Relaxed structures: P-3m1 SnSe2(0001) on I41/amd LuPO4(100)

6 cells of SnSe2(0001) on 2 of LuPO4(100), with [1-100] along [010]; the film is strained by +2.8% and +1.0% in the plane and −1.7% along its normal. The learned potential PET-MAD placed the film on the substrate, for up to three pairs of terminations. DFT then relaxed up to 6 Å on each side of the interface, with the rest of the substrate held and the rest of the film rigid, and the same atoms of each slab alone.

The interface (24 Lu, 96 O, 24 P, 48 Se and 24 Sn atoms), relaxed in r2SCAN+rVV10:
216
Lattice="0 6.7079 0 -11.8254 0 0 0 0 56" pbc="T T F"
O -6.38 0.002 6.501
O -0.467 0.002 6.501
O -6.926 3.353 6.502
O -1.014 3.353 6.502
P -7.396 0 7.613
P -1.483 0 7.613
O -8.406 1.177 7.607
O -2.493 1.177 7.607
O -10.811 2.176 7.605
O -4.899 2.176 7.605
P -11.821 3.354 7.612
P -5.908 3.354 7.612
O -10.811 4.531 7.603
O -4.898 4.531 7.603
O -8.406 5.53 7.604
O -2.493 5.53 7.604
Lu -10.427 0.001 7.754
Lu -4.514 0.001 7.754
Lu -8.789 3.356 7.756
Lu -2.876 3.356 7.756
O -6.792 3.354 8.904
O -0.879 3.354 8.904
O -6.51 6.707 8.904
O -0.597 6.707 8.904
O -9.369 3.355 9.89
O -3.456 3.355 9.89
O -9.85 6.706 9.891
O -3.937 6.706 9.891
P -8.885 0 11.088
Lu -5.936 0.003 11.068
P -2.972 0 11.088
Lu -0.023 0.003 11.068
O -7.927 1.197 11.086
O -2.014 1.197 11.086
O -11.291 2.158 11.087
O -5.379 2.158 11.087
P -10.332 3.355 11.089
Lu -7.365 3.357 11.068
P -4.419 3.355 11.089
Lu -1.453 3.357 11.068
O -11.291 4.551 11.089
O -5.379 4.551 11.089
O -7.926 5.511 11.088
O -2.013 5.511 11.088
O -9.832 0 12.294
O -3.919 0 12.294
O -9.385 3.354 12.294
O -3.472 3.354 12.294
O -6.428 0 13.257
O -0.516 0 13.257
O -6.875 3.354 13.257
O -0.963 3.354 13.257
Lu -10.347 0 14.453
P -7.391 0 14.453
Lu -4.435 0 14.453
P -1.478 0 14.453
O -8.353 1.196 14.453
O -2.441 1.196 14.453
O -10.863 2.158 14.453
O -4.95 2.158 14.453
Lu -8.869 3.354 14.453
P -5.913 3.354 14.453
Lu -2.956 3.354 14.453
P 0 3.354 14.453
O -10.863 4.55 14.453
O -4.95 4.55 14.453
O -8.353 5.512 14.453
O -2.441 5.512 14.453
O -6.428 0 15.648
O -0.516 0 15.648
O -6.875 3.354 15.648
O -0.963 3.354 15.648
O -9.832 0 16.611
O -3.919 0 16.611
O -9.385 3.354 16.611
O -3.472 3.354 16.611
P -8.869 0 17.806
Lu -5.913 0 17.806
P -2.956 0 17.806
Lu 0 0 17.806
O -7.907 1.196 17.806
O -1.994 1.196 17.806
O -11.31 2.158 17.806
O -5.397 2.158 17.806
P -10.347 3.354 17.806
Lu -7.391 3.354 17.806
P -4.435 3.354 17.806
Lu -1.478 3.354 17.806
O -11.31 4.55 17.806
O -5.397 4.55 17.806
O -7.907 5.512 17.806
O -1.994 5.512 17.806
O -9.832 0 19.002
O -3.919 0 19.002
O -9.385 3.354 19.002
O -3.472 3.354 19.002
O -6.428 0 19.965
O -0.516 0 19.965
O -6.875 3.354 19.965
O -0.963 3.354 19.965
Lu -10.331 0.002 21.164
Lu -4.419 0.002 21.165
P -1.472 0.005 21.165
O -8.348 1.197 21.171
O -2.434 1.203 21.162
O -10.868 2.161 21.173
O -4.956 2.154 21.164
Lu -8.885 3.356 21.165
P -5.919 3.352 21.165
Lu -2.973 3.356 21.164
P -0.006 3.359 21.165
O -10.869 4.557 21.162
O -4.955 4.551 21.171
O -8.347 5.508 21.164
O -2.436 5.514 21.173
P -7.384 6.706 21.165
O -0.493 0.013 22.359
O -6.897 3.346 22.359
O -0.985 3.367 22.359
O -6.406 6.7 22.359
O -3.856 0.041 23.312
O -3.535 3.328 23.312
O -9.447 3.395 23.312
O -9.768 6.682 23.312
Lu -11.752 0.014 24.473
Lu -5.838 0.004 24.474
O -7.841 1.187 24.543
O -11.375 2.185 24.542
Lu -7.465 3.359 24.474
Lu -1.551 3.367 24.472
O -5.463 4.541 24.543
O -1.928 5.539 24.543
P -8.861 0.018 24.584
P -2.949 0.001 24.584
O -1.945 1.188 24.648
P -10.355 3.355 24.584
P -4.442 3.372 24.584
O -11.358 4.543 24.648
O -5.445 2.184 24.652
O -7.858 5.538 24.652
O -9.879 0.079 25.699
O -9.339 3.299 25.7
O -3.424 3.431 25.699
O -3.964 6.652 25.7
Se -11.634 1.731 28.133
Se -7.62 1.729 28.139
Se -5.722 5.083 28.138
Se -1.709 5.085 28.133
Se -3.719 1.736 28.185
Se -9.627 5.089 28.185
Sn -5.69 2.839 29.721
Sn -1.743 2.843 29.71
Sn -9.626 2.869 29.672
Sn -11.601 6.196 29.711
Sn -7.653 6.194 29.719
Sn -3.718 6.223 29.672
Se -9.628 0.652 31.235
Se -3.715 4.008 31.235
Se -5.688 0.598 31.265
Se -1.743 0.6 31.255
Se -11.601 3.952 31.256
Se -7.655 3.953 31.264
Se -11.597 1.742 34.241
Se -7.655 1.742 34.241
Se -3.714 1.742 34.241
Se -9.626 5.096 34.241
Se -5.684 5.096 34.241
Se -1.743 5.096 34.241
Sn -9.627 2.865 35.792
Sn -5.685 2.865 35.792
Sn -1.743 2.865 35.792
Sn -11.598 6.218 35.792
Sn -7.656 6.218 35.792
Sn -3.714 6.218 35.792
Se -9.627 0.633 37.344
Se -5.685 0.633 37.344
Se -1.744 0.633 37.344
Se -11.598 3.987 37.344
Se -7.656 3.987 37.344
Se -3.715 3.987 37.344
Se -11.597 1.742 40.359
Se -7.655 1.742 40.359
Se -3.714 1.742 40.359
Se -9.626 5.096 40.359
Se -5.684 5.096 40.359
Se -1.743 5.096 40.359
Sn -9.627 2.865 41.91
Sn -5.685 2.865 41.91
Sn -1.743 2.865 41.91
Sn -11.598 6.218 41.91
Sn -7.656 6.218 41.91
Sn -3.714 6.218 41.91
Se -9.627 0.633 43.462
Se -5.685 0.633 43.462
Se -1.744 0.633 43.462
Se -11.598 3.987 43.462
Se -7.656 3.987 43.462
Se -3.715 3.987 43.462
Se -11.602 1.751 46.419
Se -7.661 1.751 46.419
Se -3.719 1.751 46.419
Se -9.632 5.104 46.419
Se -5.69 5.104 46.419
Se -1.748 5.104 46.419
Sn -9.626 2.876 47.968
Sn -5.684 2.876 47.968
Sn -1.742 2.876 47.968
Sn -11.597 6.23 47.968
Sn -7.655 6.23 47.968
Sn -3.713 6.23 47.968
Se -9.626 0.646 49.514
Se -5.684 0.646 49.514
Se -1.742 0.646 49.514
Se -11.597 4 49.514
Se -7.655 4 49.514
Se -3.713 4 49.514

The strained slab of P-3m1 SnSe2(0001) alone (48 Se and 24 Sn atoms), relaxed in r2SCAN+rVV10:
72
Lattice="0 6.7079 0 -11.8254 0 0 0 0 34.56" pbc="T T F"
Se -11.604 1.763 6.606
Se -7.662 1.762 6.609
Se -3.719 1.759 6.607
Se -9.632 5.115 6.606
Se -5.69 5.115 6.606
Se -1.749 5.115 6.605
Sn -9.632 2.884 8.149
Sn -5.69 2.884 8.149
Sn -1.748 2.883 8.149
Sn -11.603 6.238 8.149
Sn -7.661 6.237 8.149
Sn -3.718 6.236 8.149
Se -9.633 0.648 9.702
Se -5.69 0.649 9.7
Se -1.749 0.65 9.7
Se -11.603 4.005 9.7
Se -7.661 4.004 9.7
Se -3.72 4.003 9.7
Se -11.606 1.774 12.682
Se -7.665 1.774 12.682
Se -3.723 1.774 12.682
Se -9.635 5.128 12.682
Se -5.694 5.128 12.682
Se -1.752 5.128 12.682
Sn -9.636 2.896 14.233
Sn -5.694 2.896 14.233
Sn -1.752 2.896 14.233
Sn -11.607 6.25 14.233
Sn -7.665 6.25 14.233
Sn -3.723 6.25 14.233
Se -9.636 0.664 15.785
Se -5.694 0.664 15.785
Se -1.753 0.664 15.785
Se -11.607 4.019 15.785
Se -7.665 4.019 15.785
Se -3.724 4.019 15.785
Se -11.606 1.774 18.8
Se -7.665 1.774 18.8
Se -3.723 1.774 18.8
Se -9.635 5.128 18.8
Se -5.694 5.128 18.8
Se -1.752 5.128 18.8
Sn -9.636 2.896 20.351
Sn -5.694 2.896 20.351
Sn -1.752 2.896 20.351
Sn -11.607 6.25 20.351
Sn -7.665 6.25 20.351
Sn -3.723 6.25 20.351
Se -9.636 0.664 21.902
Se -5.694 0.664 21.902
Se -1.753 0.664 21.902
Se -11.607 4.019 21.902
Se -7.665 4.019 21.902
Se -3.724 4.019 21.902
Se -11.612 1.782 24.859
Se -7.67 1.782 24.859
Se -3.728 1.782 24.859
Se -9.641 5.136 24.859
Se -5.699 5.136 24.859
Se -1.757 5.136 24.859
Sn -9.635 2.907 26.409
Sn -5.693 2.907 26.409
Sn -1.751 2.907 26.409
Sn -11.606 6.261 26.409
Sn -7.664 6.261 26.409
Sn -3.722 6.261 26.409
Se -9.635 0.678 27.955
Se -5.693 0.678 27.955
Se -1.751 0.678 27.955
Se -11.606 4.032 27.955
Se -7.664 4.032 27.955
Se -3.722 4.032 27.955
